Relaxed structures from a DFT study of perovskite SrHfO3 with 1 Mg for Hf and 2 Nb for Hf in 8 formula units; lowest arrangement found, stress-free

They can include metastable forms, forms that only their symmetry keeps from distorting, and reference structures, such as a clean host or a free molecule. Many lattices were held, and may come from another functional. Learned potentials proposed many of the starting structures, and made any amorphous part.

A crystal, started in the perovskite structure (Hf5MgNb2Sr8O24), relaxed in PBEsol with the lattice free:
{"group": "P-1", "cell": {"a": 8.073, "b": 8.075, "c": 8.092, "alpha": 89.92, "beta": 89.74, "gamma": 89.98}, "sites": [["Hf", "1a", 0, 0, 0], ["Hf", "1b", 0, 0, 0.5], ["Hf", "1c", 0, 0.5, 0], ["Hf", "1f", 0.5, 0, 0.5], ["Hf", "1g", 0, 0.5, 0.5], ["Mg", "1e", 0.5, 0.5, 0], ["Nb", "1d", 0.5, 0, 0], ["Nb", "1h", 0.5, 0.5, 0.5], ["O", "2i", 0.0272, 0.5454, 0.7482], ["O", "2i", 0.0291, 0.7492, 0.4463], ["O", "2i", 0.0362, 0.9542, 0.7508], ["O", "2i", 0.0375, 0.2483, 0.9633], ["O", "2i", 0.2503, 0.53, 0.0267], ["O", "2i", 0.252, 0.0438, 0.4659], ["O", "2i", 0.2556, 0.4611, 0.4738], ["O", "2i", 0.2557, 0.97, 0.0351], ["O", "2i", 0.4568, 0.7453, 0.5176], ["O", "2i", 0.4655, 0.0249, 0.7545], ["O", "2i", 0.4751, 0.4768, 0.7387], ["O", "2i", 0.4765, 0.2387, 0.0258], ["Sr", "2i", 0.2406, 0.2574, 0.2304], ["Sr", "2i", 0.2462, 0.2557, 0.7402], ["Sr", "2i", 0.2675, 0.7394, 0.7744], ["Sr", "2i", 0.2685, 0.7391, 0.2479]]}

A crystal, started in the perovskite structure (Hf5MgNb2Sr8O24), relaxed in r2SCAN+rVV10 with the lattice free:
{"group": "P-1", "cell": {"a": 8.081, "b": 8.083, "c": 8.096, "alpha": 89.96, "beta": 89.92, "gamma": 90.0}, "sites": [["Hf", "1a", 0, 0, 0], ["Hf", "1b", 0, 0, 0.5], ["Hf", "1c", 0, 0.5, 0], ["Hf", "1f", 0.5, 0, 0.5], ["Hf", "1g", 0, 0.5, 0.5], ["Mg", "1e", 0.5, 0.5, 0], ["Nb", "1d", 0.5, 0, 0], ["Nb", "1h", 0.5, 0.5, 0.5], ["O", "2i", 0.0223, 0.5448, 0.7483], ["O", "2i", 0.0299, 0.7491, 0.4485], ["O", "2i", 0.0313, 0.2483, 0.9617], ["O", "2i", 0.0357, 0.9553, 0.7509], ["O", "2i", 0.2509, 0.5254, 0.0218], ["O", "2i", 0.252, 0.0427, 0.4666], ["O", "2i", 0.2555, 0.4615, 0.4789], ["O", "2i", 0.2556, 0.9744, 0.035], ["O", "2i", 0.4581, 0.7454, 0.5148], ["O", "2i", 0.4657, 0.0207, 0.7543], ["O", "2i", 0.4791, 0.2394, 0.0208], ["O", "2i", 0.4802, 0.4809, 0.7394], ["Sr", "2i", 0.2441, 0.2582, 0.2315], ["Sr", "2i", 0.2482, 0.2564, 0.7439], ["Sr", "2i", 0.2656, 0.7391, 0.7713], ["Sr", "2i", 0.2658, 0.7388, 0.2451]]}

A crystal, started in the perovskite structure (Hf5MgNb2Sr8O24), relaxed in LDA with the lattice free:
{"group": "P-1", "cell": {"a": 8.001, "b": 8.003, "c": 8.021, "alpha": 89.92, "beta": 89.73, "gamma": 89.98}, "sites": [["Hf", "1a", 0, 0, 0], ["Hf", "1b", 0, 0, 0.5], ["Hf", "1c", 0, 0.5, 0], ["Hf", "1f", 0.5, 0, 0.5], ["Hf", "1g", 0, 0.5, 0.5], ["Mg", "1e", 0.5, 0.5, 0], ["Nb", "1d", 0.5, 0, 0], ["Nb", "1h", 0.5, 0.5, 0.5], ["O", "2i", 0.0282, 0.5473, 0.7482], ["O", "2i", 0.03, 0.7492, 0.4438], ["O", "2i", 0.0382, 0.9524, 0.7508], ["O", "2i", 0.0384, 0.2484, 0.962], ["O", "2i", 0.2509, 0.5303, 0.0276], ["O", "2i", 0.252, 0.0462, 0.4643], ["O", "2i", 0.2555, 0.459, 0.473], ["O", "2i", 0.2556, 0.9697, 0.0372], ["O", "2i", 0.4543, 0.7453, 0.5173], ["O", "2i", 0.4635, 0.025, 0.7544], ["O", "2i", 0.4743, 0.4766, 0.7397], ["O", "2i", 0.4763, 0.2398, 0.0257], ["Sr", "2i", 0.2397, 0.2577, 0.2291], ["Sr", "2i", 0.2459, 0.2558, 0.7391], ["Sr", "2i", 0.2688, 0.7391, 0.7755], ["Sr", "2i", 0.2698, 0.739, 0.2479]]}
